Relaxed structures from a DFT study of Te on As's site at the Ga core of the 30° Shockley partial in GaAs (F-43m)

They can include metastable forms and reference structures, such as a clean host or a free molecule. Learned potentials proposed many of the starting structures, and made any amorphous part.

The defect in the dipole's cell (As287Ga288Te, charge +1), relaxed in r2SCAN:
576
Lattice="21.4436 -19.6645 0.9696 20.3312 19.6645 -0.8532 0 0 16.0337" pbc="T T T"
As 12.5 9.394 -0.351
Ga 28.723 10.223 -0.286
As 17.195 6.132 -0.183
As 24.149 6.124 -0.153
Ga 19.515 6.941 -0.151
Ga 26.454 6.939 -0.205
As 19.49 9.394 -0.162
As 26.426 9.389 -0.209
Ga 14.834 10.207 -0.229
Ga 21.807 10.207 -0.157
As 14.862 12.67 -0.196
Ga 17.259 3.681 -0.119
Ga 24.212 3.674 -0.099
As 21.808 12.661 -0.119
Ga 17.197 13.485 -0.126
Ga 24.118 13.477 -0.148
As 24.142 15.931 -0.073
Ga 22.017 0.402 0.043
As 17.276 15.94 -0.026
Ga 19.603 16.78 -0.01
As 12.969 -0.459 0.141
Ga 15.213 0.412 0.051
Ga 26.836 -2.853 0.245
Ga 12.987 -2.92 0.287
As 29.288 -6.944 0.408
As 31.65 -3.588 0.417
Ga 10.731 -6.308 0.47
Ga 31.61 -6.077 0.506
As 10.758 -3.899 0.476
As 8.393 -7.009 0.597
Ga 6.104 -2.902 0.721
Ga 34.012 -2.783 0.882
As 6.143 -0.428 0.861
Ga 3.907 0.442 0.969
As 41.235 -0.422 1.104
Ga 38.949 0.417 1.168
As 4.222 2.885 1.205
As 34.166 -0.348 1.279
Ga 6.583 3.684 1.268
As 6.637 6.143 1.37
Ga 34.491 3.755 1.51
As 34.528 6.194 1.537
Ga 8.982 6.924 1.558
Ga 11.327 10.249 1.619
As 11.428 2.806 1.683
As 32.191 3.001 1.675
As 13.691 6.125 1.724
Ga 29.908 6.996 1.671
As 29.892 9.434 1.694
As 9.584 -0.625 1.764
Ga 13.743 3.669 1.798
As 27.619 6.141 1.79
Ga 16.018 6.942 1.807
As 16.003 9.4 1.789
As 22.961 9.389 1.843
Ga 18.329 10.211 1.841
Ga 25.271 10.203 1.804
As 25.265 12.653 1.836
As 18.43 2.857 1.908
As 25.377 2.859 1.908
Ga 20.741 3.672 1.918
Ga 27.671 3.688 1.852
As 20.678 6.124 1.861
Ga 22.99 6.938 1.852
As 18.344 12.667 1.881
Ga 20.665 13.487 1.897
As 23.211 -0.418 2.045
As 30.042 -0.402 1.952
Ga 25.508 0.409 2.007
As 20.721 15.942 1.986
Ga 23.036 16.775 1.962
As 16.274 -0.417 2.112
Ga 11.767 0.392 2.075
Ga 18.57 0.409 2.067
As 18.736 -16.785 2.211
Ga 21.048 -15.955 2.178
As 21.035 -3.686 2.188
Ga 16.405 -2.869 2.215
Ga 23.342 -2.868 2.191
As 21.109 -13.501 2.252
Ga 16.5 -12.666 2.313
Ga 23.428 -12.685 2.262
As 16.502 -10.218 2.335
As 23.449 -10.228 2.289
Ga 18.811 -9.405 2.291
Ga 25.772 -9.416 2.333
As 18.787 -6.953 2.273
As 25.762 -6.958 2.306
Ga 21.096 -6.138 2.256
As 14.114 -3.706 2.306
As 28.045 -3.678 2.281
Ga 30.361 -2.814 2.331
Ga 14.155 -6.159 2.352
Ga 28.083 -6.134 2.381
Ga 9.559 -3.013 2.408
Ga 32.168 0.664 2.378
As 30.449 -10.262 2.486
Ga 11.877 -9.441 2.467
As 11.862 -7 2.496
As 32.794 -6.935 2.538
Ga 7.236 -6.203 2.616
As 7.254 -3.759 2.671
Ga 7.498 0.412 2.747
Ga 35.137 -6.148 2.761
As 35.196 -3.69 2.854
Ga 37.556 -2.883 2.945
As 2.839 -0.425 2.978
Ga 0.558 0.422 3.04
As 37.794 -0.432 3.15
Ga 35.513 0.375 3.248
As 7.798 2.826 3.26
As 35.62 2.861 3.462
Ga 10.171 3.583 3.609
As 10.165 6.069 3.594
Ga 33.379 6.993 3.561
As 12.495 9.404 3.649
Ga 31.082 3.853 3.689
As 31.05 6.265 3.679
Ga 12.493 6.927 3.699
Ga 28.737 10.223 3.719
As 14.927 2.85 3.844
As 28.838 2.868 3.839
As 17.19 6.124 3.826
Ga 26.46 6.954 3.798
As 19.492 9.393 3.846
As 26.431 9.403 3.798
Ga 14.827 10.22 3.778
As 14.848 12.685 3.809
As 21.912 2.856 3.931
Ga 17.251 3.67 3.893
Ga 24.212 3.675 3.905
As 24.156 6.128 3.853
Ga 19.512 6.938 3.858
Ga 21.809 10.209 3.852
As 21.82 12.665 3.887
Ga 17.182 13.49 3.885
Ga 24.135 13.486 3.859
As 24.189 15.945 3.933
Ga 22.051 0.406 4.038
Ga 28.904 0.39 3.972
As 17.239 15.945 3.98
Ga 19.57 16.777 3.999
As 19.76 -0.417 4.061
As 26.621 -0.417 4.051
Ga 15.055 0.407 4.086
As 22.189 -16.781 4.175
Ga 17.583 -15.96 4.232
Ga 24.517 -15.953 4.186
As 17.571 -3.691 4.215
As 24.521 -3.691 4.215
Ga 19.868 -2.868 4.181
Ga 26.834 -2.861 4.245
As 12.732 -0.438 4.198
As 17.641 -13.503 4.299
As 24.585 -13.498 4.27
Ga 19.951 -12.682 4.264
Ga 26.917 -12.687 4.333
As 19.965 -10.227 4.292
Ga 22.28 -9.411 4.289
As 15.326 -6.964 4.34
As 22.261 -6.957 4.27
Ga 17.629 -6.142 4.279
Ga 24.578 -6.144 4.292
Ga 12.94 -2.887 4.299
As 13.05 -10.239 4.438
As 26.949 -10.225 4.351
Ga 15.349 -9.411 4.351
As 29.296 -6.935 4.406
As 31.663 -3.582 4.388
Ga 29.282 -9.41 4.46
Ga 10.672 -6.143 4.487
Ga 31.624 -6.067 4.5
As 10.638 -3.664 4.501
As 8.385 -6.995 4.605
Ga 6.176 -2.904 4.723
As 6.421 -0.44 4.818
Ga 34.043 -2.837 4.861
Ga 4.097 0.416 4.939
Ga 32.255 0.657 4.86
As 41.158 -0.423 5.131
Ga 38.873 0.419 5.205
As 4.252 2.873 5.203
As 34.378 -0.425 5.275
Ga 6.599 3.674 5.261
As 6.648 6.137 5.366
Ga 34.511 3.758 5.484
As 34.535 6.196 5.544
As 32.228 2.979 5.636
Ga 8.987 6.924 5.558
Ga 11.327 10.251 5.624
As 11.386 2.783 5.713
As 13.679 6.109 5.731
Ga 29.902 7.007 5.71
As 29.89 9.442 5.715
Ga 13.723 3.645 5.813
Ga 27.66 3.697 5.818
As 27.614 6.148 5.796
Ga 16.009 6.934 5.813
As 15.999 9.394 5.79
Ga 18.328 10.206 5.846
Ga 25.27 10.197 5.815
As 30.236 -0.342 5.939
As 18.436 2.857 5.915
As 25.369 2.861 5.915
Ga 20.746 3.672 5.925
As 20.681 6.124 5.868
Ga 22.992 6.936 5.857
As 22.961 9.387 5.852
As 25.259 12.646 5.851
As 18.346 12.663 5.88
Ga 20.668 13.486 5.898
Ga 18.589 0.408 6.039
Ga 25.468 0.409 6.036
As 20.727 15.942 5.975
Ga 23.042 16.781 5.952
As 16.3 -0.423 6.059
As 23.182 -0.42 6.069
As 18.72 -16.784 6.222
Ga 21.036 -15.954 6.189
As 21.027 -3.688 6.2
Ga 16.408 -2.874 6.209
Ga 23.331 -2.87 6.192
As 21.103 -13.499 6.262
Ga 16.505 -12.664 6.318
Ga 23.422 -12.678 6.272
As 16.503 -10.216 6.348
As 23.449 -10.222 6.297
Ga 18.811 -9.405 6.302
Ga 25.774 -9.409 6.342
As 18.784 -6.953 6.287
As 25.769 -6.95 6.311
Ga 14.161 -6.163 6.346
Ga 21.093 -6.14 6.267
As 14.118 -3.711 6.285
As 28.063 -3.658 6.277
Ga 30.385 -2.775 6.282
Ga 11.626 0.381 6.271
Ga 11.877 -9.443 6.441
As 11.865 -7.003 6.437
Ga 28.093 -6.12 6.374
As 30.451 -10.262 6.488
As 32.791 -6.934 6.545
Ga 7.23 -6.216 6.635
Ga 9.526 -3.011 6.626
As 7.229 -3.776 6.717
Ga 35.131 -6.146 6.78
As 35.178 -3.686 6.886
As 2.877 -0.417 6.915
Ga 7.353 0.432 6.948
Ga 37.534 -2.872 6.962
Ga 0.589 0.423 6.992
As 37.712 -0.414 7.205
As 9.518 -0.618 7.256
Ga 35.42 0.454 7.326
As 7.76 2.851 7.289
As 35.603 2.908 7.479
Ga 10.149 3.598 7.631
As 10.156 6.078 7.604
Ga 33.372 6.998 7.566
As 12.501 9.396 7.648
Ga 31.085 3.732 7.672
As 31.071 6.182 7.677
Ga 12.491 6.922 7.705
Ga 28.723 10.223 7.731
As 28.805 2.907 7.83
As 17.195 6.132 7.832
Ga 26.455 6.939 7.811
As 26.426 9.388 7.809
Ga 14.833 10.211 7.784
As 14.86 12.676 7.812
Ga 28.971 0.473 7.877
As 14.947 2.85 7.85
As 21.909 2.853 7.943
Ga 17.259 3.681 7.897
Ga 24.212 3.674 7.915
As 24.149 6.124 7.864
Ga 19.516 6.941 7.865
As 19.49 9.395 7.854
Ga 21.807 10.207 7.86
As 21.808 12.661 7.896
Ga 17.196 13.487 7.887
Ga 24.118 13.477 7.868
As 24.142 15.931 7.943
As 26.684 -0.403 8.021
As 17.271 15.943 7.964
Ga 19.6 16.781 7.997
As 19.719 -0.416 8.079
Ga 15.213 0.412 8.069
Ga 22.017 0.402 8.057
As 22.197 -16.782 8.172
Ga 17.584 -15.954 8.247
Ga 24.525 -15.956 8.183
As 17.557 -3.686 8.227
As 24.512 -3.687 8.213
Ga 19.859 -2.866 8.192
Ga 26.814 -2.851 8.217
As 12.969 -0.459 8.158
As 17.64 -13.498 8.31
As 24.588 -13.501 8.268
Ga 19.951 -12.681 8.275
Ga 26.922 -12.7 8.334
As 19.968 -10.226 8.301
Ga 22.282 -9.411 8.298
As 22.266 -6.956 8.277
Ga 17.617 -6.14 8.289
Ga 24.583 -6.142 8.296
Ga 12.987 -2.92 8.305
As 13.028 -10.219 8.446
As 26.949 -10.234 8.356
Ga 15.338 -9.411 8.36
As 15.312 -6.96 8.352
As 29.287 -6.944 8.407
As 31.651 -3.587 8.364
Ga 29.281 -9.423 8.464
Ga 10.731 -6.307 8.488
Ga 31.607 -6.075 8.5
As 10.759 -3.899 8.494
As 8.393 -7.009 8.614
Ga 6.104 -2.903 8.738
Ga 34.008 -2.785 8.878
As 6.143 -0.429 8.877
Ga 3.907 0.442 8.984
As 41.233 -0.422 9.116
Ga 38.947 0.418 9.175
As 4.222 2.884 9.222
As 34.172 -0.352 9.295
Ga 6.583 3.682 9.284
As 6.637 6.14 9.386
Ga 34.491 3.756 9.518
As 34.527 6.195 9.551
Ga 8.982 6.919 9.573
Ga 11.335 10.223 9.625
As 11.427 2.806 9.699
As 32.191 2.999 9.692
As 13.69 6.127 9.737
Ga 29.908 6.996 9.689
As 29.892 9.434 9.712
As 9.584 -0.625 9.782
Ga 13.743 3.67 9.813
As 27.62 6.138 9.807
Ga 16.018 6.942 9.822
As 16.003 9.399 9.802
Ga 25.271 10.202 9.822
As 30.017 -0.34 9.946
As 18.43 2.857 9.925
As 25.377 2.86 9.924
Ga 20.742 3.672 9.935
Ga 27.673 3.684 9.865
As 20.678 6.124 9.878
Ga 22.99 6.937 9.869
As 22.961 9.389 9.86
Ga 18.33 10.212 9.857
As 18.345 12.669 9.893
As 25.264 12.652 9.853
Ga 20.666 13.488 9.912
Ga 25.506 0.411 10.016
As 20.717 15.943 9.996
Ga 23.033 16.774 9.977
Ga 30.213 -2.746 10.102
As 16.275 -0.417 10.129
As 23.211 -0.418 10.061
Ga 11.767 0.392 10.092
Ga 18.571 0.409 10.084
As 18.736 -16.785 10.224
Ga 21.048 -15.956 10.192
As 21.036 -3.686 10.205
Ga 16.406 -2.869 10.233
Ga 23.344 -2.867 10.205
As 21.108 -13.501 10.268
Ga 16.5 -12.666 10.328
Ga 23.427 -12.687 10.278
As 23.447 -10.23 10.305
Ga 18.811 -9.405 10.307
Ga 25.77 -9.421 10.347
As 18.788 -6.953 10.29
As 25.758 -6.962 10.321
Ga 21.098 -6.138 10.273
As 14.115 -3.706 10.324
As 27.978 -3.692 10.275
As 16.503 -10.218 10.352
Ga 14.156 -6.159 10.369
Ga 28.083 -6.152 10.375
Ga 9.558 -3.013 10.425
Ga 32.179 0.658 10.382
As 30.449 -10.266 10.499
Ga 11.877 -9.442 10.484
As 11.862 -7 10.513
As 32.812 -6.959 10.526
Ga 7.236 -6.203 10.633
As 7.253 -3.759 10.688
Ga 35.154 -6.159 10.783
As 35.23 -3.693 10.844
Ga 7.497 0.411 10.764
Ga 37.589 -2.883 10.947
As 2.838 -0.425 10.994
Ga 0.557 0.422 11.054
As 37.805 -0.43 11.164
Ga 35.532 0.394 11.248
As 7.797 2.824 11.277
As 35.625 2.873 11.472
Ga 10.171 3.58 11.626
As 10.164 6.066 11.611
Ga 33.38 6.99 11.578
Ga 31.086 3.849 11.708
As 31.051 6.262 11.697
Ga 12.494 6.92 11.716
As 12.498 9.397 11.667
Ga 28.737 10.222 11.736
As 17.189 6.125 11.842
Ga 26.462 6.95 11.817
As 26.432 9.4 11.815
Ga 14.831 10.209 11.795
As 14.861 12.675 11.826
As 14.926 2.852 11.861
As 21.913 2.855 11.949
As 28.839 2.87 11.86
Ga 17.251 3.67 11.91
Ga 24.214 3.674 11.924
As 24.157 6.126 11.871
Ga 19.511 6.938 11.875
As 19.491 9.393 11.862
Ga 21.809 10.21 11.869
As 21.819 12.667 11.904
Ga 17.194 13.49 11.903
Ga 24.134 13.486 11.875
As 24.186 15.945 11.949
Ga 28.892 0.395 12.001
As 17.248 15.946 11.997
Ga 19.577 16.777 12.016
As 19.762 -0.417 12.078
As 26.613 -0.411 12.07
Ga 15.055 0.408 12.103
Ga 22.054 0.406 12.056
As 22.187 -16.782 12.191
Ga 17.589 -15.955 12.246
Ga 24.515 -15.956 12.202
As 17.574 -3.691 12.233
As 24.52 -3.692 12.235
Ga 19.873 -2.868 12.2
As 12.732 -0.438 12.214
As 17.643 -13.499 12.315
As 24.582 -13.502 12.286
Ga 19.954 -12.681 12.281
Ga 26.913 -12.697 12.349
As 19.966 -10.225 12.309
Ga 22.281 -9.411 12.306
As 22.263 -6.956 12.287
Ga 17.629 -6.142 12.296
Ga 24.581 -6.146 12.311
Ga 12.94 -2.887 12.316
Ga 26.826 -2.848 12.268
As 26.939 -10.236 12.368
Ga 15.35 -9.412 12.368
As 15.327 -6.965 12.357
As 29.264 -6.963 12.426
Te 31.676 -3.574 12.377
As 13.05 -10.24 12.455
Ga 29.272 -9.442 12.478
Ga 31.626 -6.285 12.529
Ga 10.672 -6.144 12.505
As 10.638 -3.665 12.518
As 8.385 -6.995 12.622
Ga 6.174 -2.904 12.74
As 6.419 -0.44 12.835
Ga 34.296 -2.779 12.913
Ga 32.255 0.647 12.866
Ga 4.095 0.415 12.956
As 41.162 -0.423 13.148
Ga 38.879 0.423 13.222
As 4.251 2.871 13.22
As 34.412 -0.379 13.296
Ga 6.598 3.672 13.278
As 6.646 6.133 13.383
Ga 34.515 3.755 13.502
As 34.536 6.194 13.561
Ga 8.986 6.917 13.576
As 11.385 2.782 13.73
As 32.232 2.97 13.654
Ga 29.902 7.006 13.727
As 29.89 9.441 13.732
Ga 11.333 10.22 13.653
Ga 13.722 3.645 13.831
Ga 27.663 3.69 13.845
As 13.678 6.109 13.752
As 27.615 6.143 13.815
Ga 16.01 6.931 13.831
As 16 9.391 13.81
Ga 25.269 10.197 13.831
As 18.436 2.857 13.931
As 25.37 2.86 13.935
Ga 20.745 3.672 13.942
As 20.68 6.124 13.885
Ga 22.992 6.936 13.874
As 22.96 9.387 13.868
Ga 18.328 10.206 13.863
As 25.258 12.646 13.868
As 18.349 12.663 13.9
Ga 20.67 13.487 13.917
As 30.234 -0.321 13.976
As 20.726 15.943 13.996
Ga 23.041 16.781 13.971
As 16.3 -0.422 14.075
As 23.184 -0.421 14.089
Ga 18.589 0.408 14.056
Ga 25.469 0.409 14.066
As 18.721 -16.781 14.239
Ga 21.038 -15.953 14.206
As 21.033 -3.687 14.22
Ga 16.408 -2.874 14.225
Ga 23.339 -2.87 14.219
As 21.103 -13.498 14.279
Ga 16.507 -12.665 14.336
Ga 23.423 -12.678 14.289
As 23.449 -10.221 14.315
Ga 18.812 -9.404 14.319
As 18.786 -6.953 14.304
As 25.77 -6.95 14.331
Ga 21.096 -6.139 14.286
As 14.118 -3.711 14.301
As 28.044 -3.667 14.309
Ga 11.625 0.381 14.288
As 16.504 -10.217 14.365
Ga 25.774 -9.412 14.362
Ga 14.161 -6.163 14.363
Ga 28.097 -6.133 14.416
As 30.449 -10.269 14.51
Ga 11.877 -9.445 14.458
As 11.865 -7.005 14.454
Ga 30.315 -2.719 14.481
As 32.805 -6.964 14.597
Ga 9.525 -3.011 14.642
Ga 7.229 -6.215 14.651
As 7.227 -3.776 14.733
Ga 35.152 -6.166 14.796
As 2.877 -0.417 14.933
As 35.228 -3.705 14.955
Ga 37.575 -2.873 14.999
Ga 0.59 0.423 15.011
Ga 7.353 0.432 14.965
As 37.724 -0.413 15.226
As 9.517 -0.618 15.272
As 7.759 2.851 15.306
Ga 35.44 0.467 15.371
As 35.609 2.917 15.502
Ga 10.149 3.598 15.649
As 10.155 6.077 15.624
Ga 33.373 6.996 15.584
Ga 31.086 3.73 15.692
As 31.071 6.18 15.693
Ga 12.49 6.921 15.728
Ga 28.98 0.463 15.945
As 14.947 2.85 15.868
As 28.808 2.9 15.859
As 26.69 -0.406 16.048
As 21.909 2.853 15.96
As 19.718 -0.416 16.096
As 22.196 -16.782 16.19
Ga 24.525 -15.956 16.2
As 17.557 -3.687 16.244
As 24.526 -3.685 16.242
Ga 19.859 -2.866 16.21
Ga 17.59 -15.95 16.267
As 17.642 -13.496 16.328
As 24.588 -13.501 16.286
Ga 19.953 -12.679 16.293
As 19.969 -10.224 16.318
Ga 22.284 -9.409 16.317
As 22.268 -6.954 16.295
Ga 17.617 -6.14 16.306
Ga 24.585 -6.14 16.32
Ga 26.922 -12.7 16.351
As 26.949 -10.234 16.375
Ga 15.338 -9.411 16.377
As 15.312 -6.96 16.369
As 13.029 -10.221 16.463
Ga 29.281 -9.423 16.487
